Relaxed structures from a DFT study of an N dangling bond (backed by three Ga) near the interface of Al2O3 on GaN(0001)

They can include metastable forms and reference structures, such as a clean host or a free molecule. Learned potentials proposed many of the starting structures, and made any amorphous part.

A reaction's end (Al52Ga75H4N75O79), relaxed in r2SCAN:
285
Lattice="11.4785 0 0 -0.4415 11.47 0 -0.3313 -0.3754 23.6772" pbc="T T T"
N 7.862 5.5 0.037
N 0.794 10.09 0.034
N 8.74 2.459 0.108
N 2.525 4.008 0.08
N 10.954 4.788 0.122
N 6.963 8.556 0.149
N 6.539 0.175 0.229
N 0.336 1.69 0.189
N 4.748 6.267 0.168
N 1.684 7.064 0.25
N 3.905 9.367 0.188
N 10.045 7.834 0.29
N 9.155 10.891 0.282
Ga 5.16 1.486 0.672
Ga 2.159 2.196 0.701
Ga 7.355 3.74 0.673
Ga 2.545 10.629 0.742
Ga 8.3 0.735 0.849
Ga 10.475 3.011 0.767
Ga 4.312 4.47 0.751
Ga 1.224 5.245 0.801
Ga 9.576 6.006 0.802
Ga 6.556 6.752 0.771
Ga 3.482 7.575 0.817
Ga 0.342 8.359 0.831
Ga 5.67 9.83 0.825
Ga 10.966 11.339 0.796
Ga 8.684 9.085 0.884
N 5.186 1.445 2.662
N 2.112 2.204 2.671
N 10.503 2.975 2.719
N 7.396 3.731 2.672
N 4.307 4.492 2.712
N 1.228 5.266 2.742
N 6.531 6.79 2.73
N 2.541 10.625 2.707
N 10.954 11.377 2.738
N 8.289 0.695 2.776
N 9.613 6.017 2.752
N 3.437 7.565 2.754
N 0.355 8.333 2.766
N 8.724 9.093 2.806
N 5.649 9.857 2.761
Ga 3.433 0.939 3.341
Ga 5.641 3.217 3.331
Ga 6.508 0.188 3.366
Ga 0.354 1.7 3.357
Ga 8.727 2.487 3.369
Ga 2.549 3.978 3.359
Ga 10.942 4.751 3.386
Ga 7.84 5.501 3.359
Ga 4.763 6.275 3.357
Ga 1.673 7.046 3.393
Ga 10.059 7.805 3.389
Ga 6.957 8.57 3.404
Ga 3.87 9.36 3.37
Ga 0.796 10.114 3.401
Ga 9.18 10.886 3.397
N 6.518 0.182 5.315
N 3.424 0.936 5.301
N 0.348 1.693 5.316
N 8.741 2.47 5.325
N 5.644 3.224 5.292
N 2.54 3.983 5.318
N 10.943 4.748 5.34
N 7.849 5.516 5.311
N 4.759 6.29 5.31
N 1.664 7.042 5.34
N 10.063 7.807 5.339
N 6.967 8.588 5.346
N 3.867 9.357 5.321
N 0.784 10.106 5.344
N 9.185 10.881 5.344
Ga 5.186 1.448 5.948
Ga 4.315 4.499 5.925
Ga 6.531 6.795 5.949
Ga 11.391 -0.084 5.992
Ga 8.289 0.681 5.961
Ga 2.104 2.201 5.973
Ga 10.509 2.962 5.978
Ga 7.407 3.737 5.952
Ga 1.225 5.26 5.987
Ga 9.611 6.023 5.965
Ga 3.432 7.567 5.95
Ga 0.345 8.321 5.987
Ga 8.746 9.091 5.973
Ga 5.634 9.87 5.958
Ga 2.545 10.629 5.973
N -0.074 -0.096 7.947
N 8.293 0.669 7.914
N 5.175 1.45 7.894
N 2.096 2.199 7.934
N 10.519 2.95 7.94
N 7.414 3.738 7.901
N 4.313 4.511 7.869
N 9.607 6.02 7.915
N 6.541 6.813 7.894
N 3.426 7.573 7.899
N 0.347 8.312 7.94
N 8.766 9.09 7.923
N 5.632 9.881 7.905
N 2.533 10.628 7.922
N 1.217 5.259 7.958
Ga 8.737 2.451 8.541
Ga 5.634 3.233 8.504
Ga 2.571 3.977 8.541
Ga 4.768 6.3 8.487
Ga 6.978 8.616 8.514
Ga 3.863 9.363 8.539
Ga 6.511 0.203 8.554
Ga 3.423 0.931 8.582
Ga 0.349 1.668 8.628
Ga 10.905 4.747 8.578
Ga 7.843 5.527 8.556
Ga 1.677 7.055 8.574
Ga 10.066 7.787 8.584
Ga 0.791 10.083 8.611
Ga 9.194 10.879 8.577
N 5.631 3.255 10.43
N 4.781 6.321 10.41
N 6.989 8.666 10.445
N 6.487 0.251 10.502
N 3.399 0.926 10.538
N 8.74 2.453 10.479
N 2.6 3.975 10.503
N 7.814 5.534 10.519
N 10.07 7.753 10.538
N 3.853 9.376 10.479
N 9.217 10.887 10.524
N 0.346 1.636 10.625
N 10.876 4.744 10.553
N 1.697 7.03 10.559
N 0.802 10.02 10.576
Ga 7.392 3.72 11.049
Ga 1.224 5.216 11.001
Ga 10.475 2.928 11.14
Ga 4.377 4.558 11.067
Ga 6.511 6.87 11.068
Ga 3.489 7.588 11.085
Ga 8.774 9.11 11.089
Ga 5.633 9.923 11.058
Ga 8.28 0.669 11.176
Ga 5.146 1.522 11.169
Ga 2.123 2.214 11.203
Ga 2.538 10.613 11.206
Ga 9.535 6.02 11.273
Ga 0.34 8.238 11.251
Ga -0.51 11.272 11.296
H 8.312 0.616 12.709
O 1.103 5.033 12.834
O 6.584 7.387 12.832
O 4.79 1.94 12.944
O 7.317 3.373 12.874
O 4.771 4.782 12.912
O 3.88 7.51 12.887
O 9.075 8.966 12.92
O 5.338 9.999 12.875
O 1.835 2.458 13.042
O 10.395 3.006 13.079
O 9.034 6.134 13.132
O -0.248 10.712 13.092
O 2.559 10.841 13.091
O 0.226 7.859 13.161
Al 5.603 3.314 13.741
Al 8.141 7.676 13.659
Al 0.509 3.594 13.788
Al 5.296 8.384 13.804
Al 8.728 2.906 13.883
Al 4.026 6.069 13.916
Al 0.838 6.383 13.934
Al 4.17 10.897 13.934
Al 10.57 9.206 14.067
Al 1.133 11.146 14.303
Al 2.843 2.408 14.523
O 8.651 1.335 14.749
O -0.29 5.238 14.825
O 2.425 6.203 14.76
Al 9.34 5.739 14.911
O 6.965 8.624 14.851
O 5.532 0.473 15.01
O 4.117 3.606 14.992
O 4.251 9.423 14.969
O 5.082 6.859 15.06
O 9.649 7.628 15.1
O 0.415 0.792 15.167
O 3.04 0.754 15.22
O 6.647 2.982 15.225
O 8.976 4.019 15.183
O 0.713 9.634 15.231
O 9.441 10.248 15.215
Al 10.143 0.505 15.365
O 1.357 3.153 15.358
Al 7.021 1.178 15.589
O 7.528 5.945 15.65
Al 7.959 9.644 15.941
Al 6.5 7.321 16.123
Al 7.46 4.225 16.287
Al 4.496 0.846 16.497
Al 2.419 6.497 16.508
Al 0.624 1.977 16.631
Al -0.16 5.067 16.629
O 7.252 11.097 16.557
Al 4.343 3.97 16.722
Al 4.069 9.164 16.659
O 10.324 1.44 16.841
O 2.584 8.223 16.845
O 0.745 6.498 16.904
Al 0.977 9.111 16.889
O 9.729 5.829 16.959
Al 9.621 7.615 17.018
O 7.97 8.275 17.081
O 6.145 1.445 17.206
O 3.812 2.375 17.279
O 5.327 8.06 17.347
O 5.92 4.53 17.367
O 3.229 5.221 17.413
O 10.768 8.908 17.434
O -0.017 3.555 17.506
O 3.974 10.759 17.458
O 8.501 3.823 17.772
Al 9.56 2.463 18.025
Al 7.144 0.373 18.078
O 1.506 1.396 18.113
O 1.555 9.863 18.475
Al 9.058 5.365 18.695
O 8.491 1.194 18.759
Al 3.298 2.327 18.967
O 9.696 7.229 19.002
Al 5.069 7.682 19.062
Al 10.265 9.307 19.116
Al 1.527 -0.015 19.206
Al 5.89 4.643 19.195
O 2.13 3.682 19.344
O 5.902 10.801 19.251
O -0.634 11.024 19.31
Al 0.307 3.474 19.385
O 10.704 4.965 19.448
Al 2.925 5.325 19.372
O 4.646 6.016 19.42
O 3.744 8.818 19.423
O 8.675 10.126 19.352
Al 4.087 10.659 19.358
O 10.562 2.201 19.503
O 1.673 6.647 19.46
O 3.392 0.61 19.599
Al 1.941 8.452 19.65
Al 9.858 0.506 19.678
O 4.805 3.276 19.669
O 7.532 5.212 19.704
Al -0.197 6.671 19.815
O 6.496 8.098 19.936
Al 7.108 9.692 19.865
O 0.112 8.508 20.078
O 1.577 -0.275 21.138
O 6.729 2.089 21.342
O 0.535 3.627 21.31
O 3.042 5.138 21.302
O 3.975 10.626 21.324
O 9.319 0.632 21.412
O 5.803 4.775 21.531
O 2.037 8.655 21.471
O 3.401 2.29 21.551
Al 5.237 2.943 21.553
O 8.96 3.86 21.579
Al 7.6 5.134 21.648
O 10.783 6.321 21.557
O 7.237 9.762 21.636
Al 3.162 0.462 21.677
O 8.019 6.923 21.724
O 4.827 7.645 21.743
O 10.022 9.265 21.738
Al 0.473 9.596 21.763
Al 8.345 2.135 21.897
Al 2.232 3.646 21.869
Al 10.606 4.522 21.917
Al 6.629 8.072 21.887
Al 4.475 5.899 21.983
Al 3.663 9.007 22.011
Al 9.627 7.528 22.141
Al 8.761 10.48 22.142
H -0.016 1.294 22.844
H 6.244 -0.23 22.886
H 1.35 6.715 22.907
N 5.26 2.868 23.648
N 3.092 0.513 23.65

A reaction's end (Al52Ga75H4N75O79), relaxed in r2SCAN:
285
Lattice="11.4785 0 0 -0.4415 11.47 0 -0.3313 -0.3754 23.6772" pbc="T T T"
N 7.857 5.482 0.035
N 0.805 10.065 0.036
N 8.745 2.446 0.125
N 2.518 3.963 0.116
N 10.961 4.763 0.132
N 1.742 6.991 0.139
N 6.542 0.157 0.239
N 0.336 1.659 0.205
N 4.779 6.258 0.238
N 6.971 8.546 0.161
N 3.906 9.349 0.198
N 10.059 7.811 0.294
N 9.157 10.878 0.281
Ga 5.159 1.465 0.68
Ga 2.152 2.167 0.731
Ga 7.356 3.725 0.686
Ga 2.547 10.607 0.749
Ga 10.487 2.994 0.783
Ga 4.309 4.451 0.773
Ga 1.243 5.282 0.8
Ga 9.585 5.986 0.802
Ga 6.574 6.745 0.806
Ga 3.423 7.543 0.824
Ga 0.432 8.25 0.754
Ga 5.666 9.809 0.838
Ga 10.974 11.298 0.803
Ga 8.304 0.716 0.859
Ga 8.705 9.068 0.889
N 5.186 1.429 2.668
N 2.113 2.179 2.692
N 10.503 2.953 2.732
N 7.396 3.716 2.681
N 4.309 4.472 2.729
N 0.365 8.306 2.736
N 2.545 10.608 2.712
N 10.955 11.354 2.744
N 8.29 0.678 2.784
N 1.227 5.238 2.761
N 9.614 5.996 2.752
N 6.544 6.776 2.755
N 3.447 7.552 2.777
N 8.729 9.077 2.81
N 5.654 9.842 2.772
Ga 5.641 3.2 3.342
Ga 6.51 0.172 3.372
Ga 3.434 0.916 3.351
Ga 0.353 1.675 3.366
Ga 8.727 2.47 3.375
Ga 2.545 3.96 3.367
Ga 10.946 4.733 3.389
Ga 7.848 5.484 3.372
Ga 4.766 6.263 3.361
Ga 1.675 7.027 3.381
Ga 10.077 7.789 3.372
Ga 6.965 8.559 3.415
Ga 3.873 9.341 3.377
Ga 0.796 10.078 3.385
Ga 9.182 10.868 3.401
N 6.517 0.17 5.322
N 3.424 0.921 5.309
N 0.344 1.676 5.323
N 8.736 2.456 5.332
N 5.644 3.209 5.302
N 2.541 3.967 5.329
N 10.938 4.734 5.346
N 7.848 5.501 5.323
N 4.761 6.275 5.319
N 1.663 7.028 5.342
N 10.063 7.794 5.333
N 3.868 9.346 5.331
N 0.782 10.087 5.337
N 9.181 10.868 5.349
N 6.967 8.577 5.357
Ga 4.316 4.486 5.928
Ga 3.43 7.553 5.946
Ga 8.287 0.667 5.966
Ga 5.185 1.433 5.952
Ga 2.102 2.185 5.973
Ga 10.505 2.949 5.978
Ga 7.405 3.724 5.961
Ga 1.222 5.248 5.981
Ga 9.611 6.013 5.965
Ga 6.531 6.783 5.954
Ga 0.344 8.305 5.982
Ga 8.748 9.077 5.974
Ga 5.634 9.859 5.964
Ga 2.539 10.612 5.97
Ga 10.949 11.366 5.987
N -0.082 -0.111 7.945
N 8.287 0.659 7.922
N 5.17 1.44 7.9
N 2.091 2.186 7.936
N 10.51 2.941 7.939
N 7.408 3.729 7.914
N 4.314 4.501 7.874
N 9.599 6.012 7.918
N 6.539 6.806 7.901
N 3.423 7.565 7.9
N 0.34 8.302 7.942
N 8.759 9.081 7.928
N 5.629 9.876 7.914
N 2.523 10.616 7.92
N 1.21 5.25 7.957
Ga 8.732 2.441 8.546
Ga 5.629 3.22 8.509
Ga 2.567 3.969 8.527
Ga 4.766 6.293 8.484
Ga 6.972 8.609 8.521
Ga 3.858 9.357 8.533
Ga 6.506 0.198 8.564
Ga 3.418 0.915 8.575
Ga 0.337 1.655 8.615
Ga 10.896 4.738 8.569
Ga 7.837 5.52 8.563
Ga 1.673 7.047 8.567
Ga 10.058 7.778 8.583
Ga 0.782 10.073 8.611
Ga 9.188 10.87 8.581
N 5.621 3.241 10.443
N 4.776 6.32 10.41
N 6.475 0.259 10.517
N 3.391 0.911 10.532
N 8.733 2.447 10.486
N 2.596 3.97 10.488
N 10.863 4.738 10.545
N 7.803 5.527 10.532
N 10.054 7.748 10.538
N 6.977 8.667 10.458
N 3.846 9.38 10.473
N 9.208 10.884 10.53
N 0.328 1.626 10.607
N 1.693 7.024 10.558
N 0.788 10.015 10.58
Ga 1.215 5.206 10.978
Ga 10.47 2.924 11.136
Ga 7.385 3.71 11.051
Ga 4.37 4.555 11.051
Ga 6.503 6.87 11.081
Ga 3.486 7.594 11.068
Ga 8.764 9.109 11.095
Ga 5.62 9.93 11.065
Ga 8.273 0.666 11.189
Ga 5.118 1.518 11.18
Ga 2.106 2.201 11.152
Ga 0.326 8.231 11.238
Ga 2.526 10.601 11.21
Ga 9.528 6.016 11.274
Ga -0.52 11.27 11.302
H 8.314 0.611 12.724
O 1.074 4.999 12.806
O 7.308 3.335 12.877
O 4.804 4.795 12.893
O 6.585 7.392 12.851
O 3.923 7.559 12.864
O 9.067 8.98 12.929
O 5.325 10.048 12.881
O 4.695 1.973 12.971
O 1.83 2.409 12.983
O 10.407 2.989 13.086
O 9.041 6.138 13.142
O 0.2 7.849 13.137
O -0.26 10.734 13.112
O 2.544 10.818 13.094
Al 5.612 3.323 13.742
Al 8.148 7.68 13.673
Al 0.55 3.549 13.762
Al 5.308 8.441 13.801
Al 8.743 2.912 13.886
Al 4.073 6.104 13.855
Al 0.82 6.369 13.881
Al 4.145 10.941 13.965
Al 10.561 9.216 14.074
Al 1.13 11.104 14.325
Al 2.941 2.349 14.385
O 2.444 6.217 14.631
O 8.675 1.355 14.777
O -0.264 5.253 14.837
Al 9.364 5.751 14.924
O 6.954 8.643 14.855
O 5.567 0.51 15.009
O 4.14 3.59 14.961
O 4.284 9.463 14.99
O 5.048 6.872 15.085
O 9.607 7.65 15.106
O 3.114 0.717 15.183
O 6.643 3.004 15.24
O 8.95 4.051 15.168
O 0.688 9.565 15.213
O 9.445 10.29 15.233
O 0.478 0.747 15.267
O 1.445 3.107 15.278
Al 10.189 0.547 15.399
Al 7.046 1.203 15.601
O 7.523 5.977 15.696
Al 7.958 9.67 15.929
Al 6.483 7.35 16.137
Al 7.445 4.256 16.282
Al 2.499 6.609 16.329
Al 4.523 0.879 16.504
Al 0.703 2.075 16.632
Al -0.077 5.212 16.634
O 7.245 11.111 16.564
Al 4.338 3.964 16.671
O 0.788 6.738 16.725
Al 4.114 9.224 16.683
O 10.368 1.634 16.793
O 2.658 8.272 16.817
Al 0.939 8.94 16.852
O 9.774 5.856 16.951
Al 9.559 7.632 17.039
O 7.932 8.319 17.093
O 6.163 1.476 17.222
O 3.807 2.4 17.296
O 3.179 5.265 17.26
O 5.88 4.545 17.378
O 5.324 8.064 17.374
O 10.718 8.909 17.435
O 0.253 3.722 17.482
O 4.01 10.806 17.485
O 8.49 3.863 17.764
Al 9.478 2.466 18.027
Al 7.124 0.36 18.083
O 1.52 1.509 18.21
O 1.515 9.847 18.432
O 8.49 1.173 18.743
Al 9.048 5.377 18.709
Al 3.311 2.346 19.006
O 9.635 7.204 19
Al 2.845 5.421 19.054
Al 5.038 7.675 19.085
Al 10.286 9.372 19.1
Al 1.546 -0.007 19.189
Al 5.856 4.623 19.21
Al 0.343 3.503 19.346
O 5.919 10.786 19.271
O -0.629 11.084 19.263
O 10.542 2.264 19.445
O 2.217 3.798 19.426
O 10.715 4.978 19.409
O 4.532 5.991 19.413
O 1.624 6.679 19.376
O 3.73 8.832 19.412
O 8.691 10.139 19.374
Al 4.105 10.666 19.391
O 3.398 0.607 19.61
Al 1.916 8.488 19.631
Al 9.87 0.545 19.688
O 4.842 3.227 19.699
O 7.496 5.195 19.718
Al -0.256 6.689 19.826
O 6.478 8.075 19.942
Al 7.126 9.659 19.86
O 0.081 8.513 20.065
O 1.565 -0.282 21.125
O 0.519 3.612 21.292
O 3.976 10.627 21.337
O 9.339 0.645 21.414
O 6.748 2.093 21.356
O 2.036 8.674 21.433
O 3.375 2.315 21.541
O 5.734 4.786 21.532
O 10.729 6.301 21.534
Al 5.248 2.922 21.582
O 8.955 3.859 21.579
O 7.245 9.751 21.63
Al 3.146 0.455 21.688
Al 7.58 5.128 21.664
O 2.811 5.357 21.662
O 8.002 6.916 21.73
O 4.818 7.647 21.746
O 10.024 9.26 21.75
Al 0.474 9.582 21.786
Al 8.357 2.14 21.925
Al 2.179 3.611 21.924
Al 10.6 4.516 21.938
Al 6.628 8.072 21.909
Al 3.644 9.008 22.03
Al 4.485 5.932 22.085
Al 8.767 10.479 22.141
Al 9.614 7.52 22.156
H 2.19 5.922 22.274
H 6.246 -0.251 22.896
H -0.012 1.265 22.861
N 5.258 2.85 23.65
N 3.091 0.5 23.65

A reaction's end (Al52Ga75H4N75O79), relaxed in HSE06:
285
Lattice="11.4785 0 0 -0.4415 11.47 0 -0.3313 -0.3754 23.6772" pbc="T T T"
N 7.861 5.5 0.042
N 0.793 10.09 0.038
N 8.741 2.459 0.116
N 2.525 4.007 0.077
N 10.954 4.787 0.124
N 6.539 0.175 0.236
N 0.336 1.69 0.196
N 4.747 6.268 0.171
N 6.961 8.557 0.152
N 3.904 9.367 0.186
N 1.683 7.065 0.256
N 10.044 7.834 0.29
N 9.155 10.891 0.281
Ga 5.159 1.486 0.674
Ga 2.158 2.197 0.702
Ga 7.354 3.741 0.674
Ga 2.544 10.63 0.742
Ga 10.475 3.011 0.772
Ga 4.31 4.472 0.75
Ga 1.224 5.245 0.801
Ga 9.576 6.005 0.801
Ga 6.555 6.753 0.771
Ga 3.48 7.576 0.819
Ga 0.341 8.359 0.833
Ga 5.667 9.83 0.827
Ga 10.965 11.339 0.798
Ga 8.3 0.732 0.852
Ga 8.684 9.086 0.882
N 5.185 1.446 2.664
N 2.113 2.205 2.673
N 10.502 2.976 2.723
N 7.396 3.732 2.675
N 4.306 4.493 2.713
N 1.228 5.266 2.743
N 6.53 6.79 2.731
N 2.54 10.626 2.707
N 10.954 11.377 2.74
N 8.289 0.694 2.778
N 9.613 6.018 2.752
N 3.437 7.566 2.756
N 0.353 8.334 2.768
N 8.723 9.094 2.805
N 5.648 9.858 2.763
Ga 3.432 0.939 3.342
Ga 5.64 3.219 3.331
Ga 6.508 0.188 3.367
Ga 0.354 1.7 3.359
Ga 8.726 2.488 3.37
Ga 2.548 3.979 3.36
Ga 10.942 4.753 3.386
Ga 7.84 5.502 3.359
Ga 4.763 6.276 3.357
Ga 1.672 7.047 3.393
Ga 10.058 7.806 3.389
Ga 6.956 8.571 3.404
Ga 3.868 9.36 3.371
Ga 0.796 10.115 3.401
Ga 9.179 10.886 3.398
N 6.518 0.183 5.316
N 3.424 0.937 5.301
N 0.348 1.694 5.316
N 8.74 2.471 5.326
N 5.643 3.226 5.292
N 2.54 3.984 5.319
N 10.943 4.75 5.34
N 7.849 5.518 5.311
N 4.759 6.291 5.311
N 1.664 7.043 5.341
N 10.063 7.808 5.339
N 6.966 8.589 5.346
N 3.866 9.358 5.322
N 0.784 10.107 5.345
N 9.185 10.882 5.345
Ga 5.186 1.449 5.947
Ga 7.406 3.739 5.95
Ga 4.315 4.5 5.925
Ga 6.53 6.796 5.949
Ga 11.391 -0.083 5.991
Ga 8.289 0.682 5.96
Ga 2.104 2.202 5.973
Ga 10.509 2.964 5.977
Ga 1.225 5.261 5.987
Ga 9.611 6.024 5.964
Ga 3.432 7.568 5.951
Ga 0.345 8.322 5.986
Ga 8.746 9.092 5.973
Ga 5.634 9.871 5.957
Ga 2.545 10.63 5.973
N -0.074 -0.094 7.947
N 8.293 0.671 7.913
N 5.175 1.452 7.894
N 2.097 2.201 7.934
N 10.519 2.953 7.938
N 7.413 3.741 7.899
N 4.313 4.512 7.869
N 9.608 6.022 7.914
N 6.541 6.814 7.893
N 3.427 7.574 7.9
N 0.348 8.313 7.939
N 8.765 9.091 7.922
N 5.632 9.882 7.904
N 2.533 10.63 7.922
N 1.217 5.261 7.958
Ga 8.737 2.455 8.536
Ga 5.634 3.236 8.501
Ga 2.571 3.979 8.541
Ga 4.769 6.3 8.487
Ga 6.978 8.618 8.512
Ga 3.864 9.365 8.537
Ga 6.512 0.204 8.551
Ga 3.423 0.932 8.581
Ga 0.349 1.67 8.627
Ga 10.905 4.749 8.576
Ga 7.843 5.529 8.554
Ga 1.677 7.056 8.573
Ga 10.066 7.789 8.582
Ga 0.791 10.084 8.611
Ga 9.195 10.881 8.575
N 5.631 3.258 10.427
N 4.783 6.321 10.41
N 6.99 8.67 10.444
N 6.488 0.251 10.498
N 3.398 0.929 10.536
N 8.741 2.46 10.472
N 2.6 3.979 10.502
N 7.814 5.536 10.517
N 10.071 7.755 10.536
N 3.853 9.378 10.477
N 9.219 10.888 10.522
N 0.345 1.639 10.624
N 10.876 4.747 10.551
N 1.699 7.031 10.557
N 0.804 10.02 10.576
Ga 7.391 3.722 11.047
Ga 1.223 5.219 11.002
Ga 10.474 2.932 11.139
Ga 4.377 4.559 11.069
Ga 6.513 6.874 11.065
Ga 3.492 7.589 11.08
Ga 8.775 9.112 11.087
Ga 5.632 9.926 11.056
Ga 8.282 0.676 11.163
Ga 5.148 1.524 11.162
Ga 2.123 2.217 11.201
Ga 0.34 8.238 11.249
Ga 2.54 10.616 11.206
Ga 9.534 6.023 11.268
Ga -0.508 11.272 11.292
H 8.321 0.641 12.703
O 1.093 5.034 12.834
O 6.591 7.394 12.829
O 4.799 1.936 12.935
O 7.314 3.374 12.87
O 4.76 4.776 12.919
O 3.89 7.512 12.88
O 9.082 8.966 12.917
O 5.333 9.999 12.873
O 1.838 2.464 13.041
O 10.393 3.009 13.077
O 9.036 6.14 13.131
O -0.241 10.711 13.091
O 2.559 10.84 13.093
O 0.229 7.856 13.16
Al 5.6 3.305 13.741
Al 8.148 7.679 13.658
Al 0.508 3.593 13.785
Al 5.302 8.387 13.8
Al 8.72 2.907 13.882
Al 4.033 6.079 13.911
Al 0.836 6.381 13.937
Al 4.168 10.894 13.936
Al 10.575 9.209 14.063
Al 1.131 11.138 14.308
Al 2.836 2.401 14.527
O 8.654 1.335 14.747
O -0.29 5.239 14.827
O 2.432 6.202 14.753
O 6.972 8.625 14.847
Al 9.337 5.743 14.911
O 5.53 0.473 15.008
O 4.12 3.582 15.002
O 4.258 9.424 14.971
O 5.088 6.868 15.053
O 9.641 7.628 15.101
O 0.419 0.783 15.177
O 3.041 0.75 15.222
O 6.655 2.979 15.22
O 8.969 4.027 15.175
O 0.709 9.625 15.233
O 9.447 10.252 15.21
Al 10.145 0.508 15.365
O 1.351 3.146 15.353
Al 7.022 1.174 15.582
O 7.527 5.947 15.664
Al 7.97 9.641 15.931
Al 6.504 7.329 16.118
Al 7.461 4.225 16.286
Al 4.499 0.842 16.496
Al 2.425 6.493 16.501
O 7.259 11.094 16.544
Al 0.625 1.979 16.634
Al -0.157 5.074 16.629
Al 4.343 3.956 16.729
Al 4.072 9.16 16.658
O 10.327 1.459 16.831
O 2.589 8.218 16.839
O 0.749 6.509 16.885
Al 0.972 9.086 16.886
O 9.731 5.828 16.958
Al 9.614 7.611 17.019
O 7.969 8.282 17.078
O 6.15 1.433 17.198
O 3.816 2.364 17.293
O 5.327 8.056 17.348
O 5.92 4.515 17.371
O 3.228 5.214 17.41
O 10.763 8.9 17.437
O 0.003 3.567 17.507
O 3.976 10.754 17.458
O 8.506 3.823 17.769
Al 9.554 2.458 18.024
Al 7.147 0.359 18.065
O 1.499 1.398 18.123
O 1.546 9.851 18.471
O 8.494 1.179 18.747
Al 9.061 5.359 18.696
Al 3.302 2.325 18.981
O 9.693 7.217 18.999
Al 5.066 7.683 19.064
Al 10.271 9.31 19.116
Al 1.528 -0.021 19.203
Al 5.89 4.641 19.197
O 5.905 10.795 19.246
O -0.636 11.026 19.312
Al 0.308 3.471 19.38
O 2.135 3.68 19.357
O 10.705 4.961 19.449
Al 2.926 5.324 19.374
O 4.646 6.016 19.416
O 3.739 8.816 19.423
O 8.681 10.121 19.369
Al 4.086 10.654 19.355
O 10.554 2.203 19.498
O 1.668 6.646 19.457
O 3.388 0.603 19.598
Al 9.857 0.506 19.681
O 4.807 3.279 19.678
O 7.534 5.203 19.706
Al 1.935 8.449 19.651
Al -0.203 6.667 19.815
O 6.487 8.104 19.944
Al 7.109 9.692 19.872
O 0.106 8.502 20.081
O 1.578 -0.282 21.135
O 0.534 3.628 21.309
O 3.046 5.139 21.302
O 3.971 10.623 21.321
O 9.314 0.633 21.413
O 6.731 2.103 21.353
O 3.401 2.286 21.548
O 5.803 4.78 21.536
O 2.033 8.653 21.469
Al 5.237 2.95 21.561
O 8.961 3.86 21.589
O 10.775 6.318 21.556
O 7.239 9.759 21.64
Al 3.16 0.456 21.675
Al 7.6 5.132 21.653
O 8.015 6.923 21.728
O 4.824 7.645 21.747
O 10.026 9.263 21.745
Al 0.473 9.595 21.767
Al 8.343 2.139 21.907
Al 2.233 3.646 21.861
Al 10.606 4.521 21.918
Al 6.626 8.071 21.892
Al 4.475 5.899 21.987
Al 3.657 9.006 22.008
Al 9.624 7.527 22.142
Al 8.763 10.478 22.139
H 6.244 -0.232 22.895
H -0.018 1.295 22.854
H 1.348 6.717 22.915
N 3.091 0.514 23.652
N 5.257 2.868 23.654
